Relaxed crystal structures

BaZnIn6 (P4/mmm), relaxed in r2SCAN:
{"group": "P4/mmm", "cell": {"a": 5.027, "c": 8.759}, "sites": [["Ba", "1a", 0, 0, 0], ["Zn", "1b", 0, 0, 0.5], ["In", "2h", 0.5, 0.5, 0.1598], ["In", "4i", 0, 0.5, 0.3327]]}

Ba4Zn3Si20 (Pm-3n), relaxed in r2SCAN:
{"group": "Pm-3n", "cell": {"a": 10.422}, "sites": [["Ba", "2a", 0, 0, 0], ["Ba", "6d", 0.25, 0.5, 0], ["Zn", "6c", 0.25, 0, 0.5], ["Si", "16i", 0.1844, 0.1844, 0.1844], ["Si", "24k", 0, 0.3051, 0.1173]]}

Ba4Zn3Al4Si16 (P-43n), relaxed in r2SCAN:
{"group": "P-43n", "cell": {"a": 10.59}, "sites": [["Ba", "2a", 0, 0, 0], ["Ba", "6c", 0.25, 0.5, 0], ["Zn", "6d", 0.25, 0, 0.5], ["Al", "8e", 0.186, 0.186, 0.186], ["Si", "8e", 0.8202, 0.8202, 0.8202], ["Si", "24i", 0.9957, 0.3076, 0.1129]]}

Ba4CuZn3Si19 (R3c), relaxed in r2SCAN:
{"group": "R3c", "cell": {"a": 14.704, "c": 17.996}, "sites": [["Ba", "6a", 0, 0, 0], ["Ba", "18b", 0.0015, 0.2492, 0.25], ["Cu", "6a", 0, 0, 0.183], ["Zn", "18b", 0.8775, 0.7553, 0.9394], ["Si", "18b", 0.0004, 0.7499, 0.2504], ["Si", "6a", 0, 0, 0.8092], ["Si", "18b", 0.1238, 0.2469, 0.0631], ["Si", "18b", 0.8611, 0.0225, 0.144], ["Si", "18b", 0.0664, 0.8203, 0.9379], ["Si", "18b", 0.938, 0.1811, 0.0661], ["Si", "18b", 0.1395, 0.9742, 0.8571]]}

Ba4CuZn3Si19 (R3c), relaxed in r2SCAN:
{"group": "R3c", "cell": {"a": 14.681, "c": 18.223}, "sites": [["Ba", "6a", 0, 0, 0], ["Ba", "18b", 0.0018, 0.2347, 0.2446], ["Cu", "6a", 0, 0, 0.1838], ["Zn", "18b", 0, 0.75, 0.2467], ["Si", "18b", 0.8801, 0.754, 0.9368], ["Si", "6a", 0, 0, 0.8122], ["Si", "18b", 0.1211, 0.2458, 0.0583], ["Si", "18b", 0.8594, 0.0202, 0.1376], ["Si", "18b", 0.0667, 0.8226, 0.9354], ["Si", "18b", 0.9324, 0.176, 0.0599], ["Si", "18b", 0.1426, 0.979, 0.8586]]}

KBa3Zn3Al2Si18 (P23), relaxed in r2SCAN:
{"group": "P23", "cell": {"a": 10.488}, "sites": [["K", "1a", 0, 0, 0], ["K", "1b", 0.5, 0.5, 0.5], ["Ba", "6h", 0.2481, 0.5, 0], ["Zn", "6g", 0.2524, 0, 0.5], ["Al", "4e", 0.1844, 0.1844, 0.1844], ["Si", "4e", 0.8158, 0.8158, 0.8158], ["Si", "12j", 0.9945, 0.3087, 0.1142], ["Si", "4e", 0.684, 0.684, 0.684], ["Si", "4e", 0.3206, 0.3206, 0.3206], ["Si", "12j", 0.8033, 0.5009, 0.6159]]}

Cs2Ba4CuZn4Si29 (I-4), relaxed in r2SCAN:
{"group": "I-4", "cell": {"a": 10.651, "c": 15.099}, "sites": [["Cs", "2b", 0, 0, 0.5], ["Cs", "2c", 0, 0.5, 0.25], ["Ba", "8g", 0.0006, 0.743, 0.8773], ["Cu", "2d", 0, 0.5, 0.75], ["Zn", "8g", 0.1902, 0.3065, 0.0584], ["Si", "2a", 0, 0, 0], ["Si", "8g", -0.0007, 0.1864, 0.0938], ["Si", "8g", -0.002, 0.1151, 0.2443], ["Si", "8g", 0.8139, 0.3047, 0.0587], ["Si", "8g", 0.0006, 0.3145, 0.6594], ["Si", "8g", 0.0011, 0.3836, 0.5049], ["Si", "8g", 0.8112, 0.1952, 0.6913], ["Si", "8g", 0.1869, 0.1952, 0.6929]]}

Cs2Ba4NiZn4Si29 (I-4), relaxed in r2SCAN:
{"group": "I-4", "cell": {"a": 10.668, "c": 15.006}, "sites": [["Cs", "2b", 0, 0, 0.5], ["Cs", "2c", 0, 0.5, 0.25], ["Ba", "8g", -0.0005, 0.7459, 0.8784], ["Ni", "2d", 0, 0.5, 0.75], ["Zn", "8g", 0.1914, 0.3076, 0.057], ["Si", "2a", 0, 0, 0], ["Si", "8g", 1.0003, 0.1875, 0.0937], ["Si", "8g", 0.9987, 0.1156, 0.2448], ["Si", "8g", 0.815, 0.3064, 0.0583], ["Si", "8g", 0.0007, 0.3191, 0.6665], ["Si", "8g", 0.0009, 0.3845, 0.5082], ["Si", "8g", 0.8094, 0.1952, 0.692], ["Si", "8g", 0.187, 0.194, 0.6928]]}

Cs2Ba4CuZn4Ge5Si24 (I-4), relaxed in r2SCAN:
{"group": "I-4", "cell": {"a": 10.696, "c": 15.174}, "sites": [["Cs", "2b", 0, 0, 0.5], ["Cs", "2c", 0, 0.5, 0.25], ["Ba", "8g", 0.0004, 0.7443, 0.8777], ["Cu", "2d", 0, 0.5, 0.75], ["Zn", "8g", 0.1955, 0.3104, 0.0575], ["Ge", "2a", 0, 0, 0], ["Ge", "8g", 1.0014, 0.1937, 0.0964], ["Si", "8g", 0.9977, 0.1144, 0.2471], ["Si", "8g", 0.8101, 0.3071, 0.0582], ["Si", "8g", 0.0007, 0.3159, 0.6601], ["Si", "8g", 0.0014, 0.3835, 0.5057], ["Si", "8g", 0.8122, 0.1953, 0.6912], ["Si", "8g", 0.1861, 0.196, 0.6929]]}

Cs2Ba4CuZn4Ge4Si25 (I-4), relaxed in r2SCAN:
{"group": "I-4", "cell": {"a": 10.692, "c": 15.171}, "sites": [["Cs", "2b", 0, 0, 0.5], ["Cs", "2c", 0, 0.5, 0.25], ["Ba", "8g", 0.0016, 0.7435, 0.8763], ["Cu", "2d", 0, 0.5, 0.75], ["Zn", "8g", 0.1875, 0.306, 0.0551], ["Si", "2a", 0, 0, 0], ["Si", "8g", -0.0012, 0.1861, 0.0933], ["Si", "8g", -0.0001, 0.1144, 0.243], ["Si", "8g", 0.8144, 0.3052, 0.0588], ["Si", "8g", -0.0008, 0.3164, 0.6593], ["Si", "8g", 0.0016, 0.3844, 0.5056], ["Si", "8g", 0.813, 0.194, 0.6895], ["Ge", "8g", 0.1892, 0.194, 0.6917]]}

Cs2Ba4CuZn4Ge4Si25 (P1), relaxed in r2SCAN:
{"group": "P1", "cell": {"a": 10.67, "b": 10.675, "c": 10.717, "alpha": 60.02, "beta": 60.15, "gamma": 89.86}, "sites": [["Cs", "1a", 0.4976, 0.4986, 0.0002], ["Cs", "1a", 0.7514, 0.2506, 0.4981], ["Ba", "1a", 0.1246, 0.8663, 0.7537], ["Ba", "1a", 0.1209, 0.3784, 0.7549], ["Ba", "1a", 0.6217, 0.8761, 0.2458], ["Ba", "1a", 0.1319, 0.8793, 0.2469], ["Cu", "1a", 0.1286, 0.2477, 0.1099], ["Zn", "1a", 0.2499, 0.7505, 0.5002], ["Zn", "1a", 0.7578, 0.6376, 0.1113], ["Zn", "1a", 0.3612, 0.8688, 0.889], ["Zn", "1a", 0.7489, 0.2425, 0.8887], ["Si", "1a", -0.0001, 0, 0.0001], ["Si", "1a", 0.9112, 0.0963, 0.1855], ["Si", "1a", 0.9087, 0.7204, 0.1867], ["Si", "1a", 0.2785, 0.0955, 0.8139], ["Si", "1a", 0.9073, 0.0914, 0.8129], ["Si", "1a", 0.7577, 0.8724, 0.4843], ["Si", "1a", 0.7574, 0.6429, 0.4855], ["Si", "1a", 0.356, 0.2425, 0.5154], ["Si", "1a", 0.1277, 0.2415, 0.514], ["Si", "1a", 0.7561, 0.2453, 0.1181], ["Si", "1a", 0.1274, 0.6346, 0.1171], ["Si", "1a", 0.3535, 0.2461, 0.8903], ["Si", "1a", 0.7533, 0.8721, 0.8829], ["Si", "1a", 0.3438, 0.655, 0.3115], ["Si", "1a", 0.3436, 0.0361, 0.311], ["Si", "1a", 0.9653, 0.6561, 0.6897], ["Si", "1a", 0.346, 0.6548, 0.6891], ["Si", "1a", 0.4963, 0.8804, 0.01], ["Si", "1a", 0.4917, 0.1125, 0.0096], ["Si", "1a", 0.8913, 0.5025, 0.9906], ["Si", "1a", 0.1233, 0.4975, 0.9941], ["Si", "1a", 0.1233, 0.5039, 0.3789], ["Si", "1a", 0.498, 0.1183, 0.3781], ["Si", "1a", 0.8828, 0.8779, 0.6203], ["Si", "1a", 0.496, 0.5013, 0.6217], ["Ge", "1a", 0.4988, 0.5012, 0.3842], ["Ge", "1a", 0.1159, 0.1208, 0.3752], ["Ge", "1a", 0.8859, 0.5017, 0.6161], ["Ge", "1a", 0.4988, 0.883, 0.6154]]}
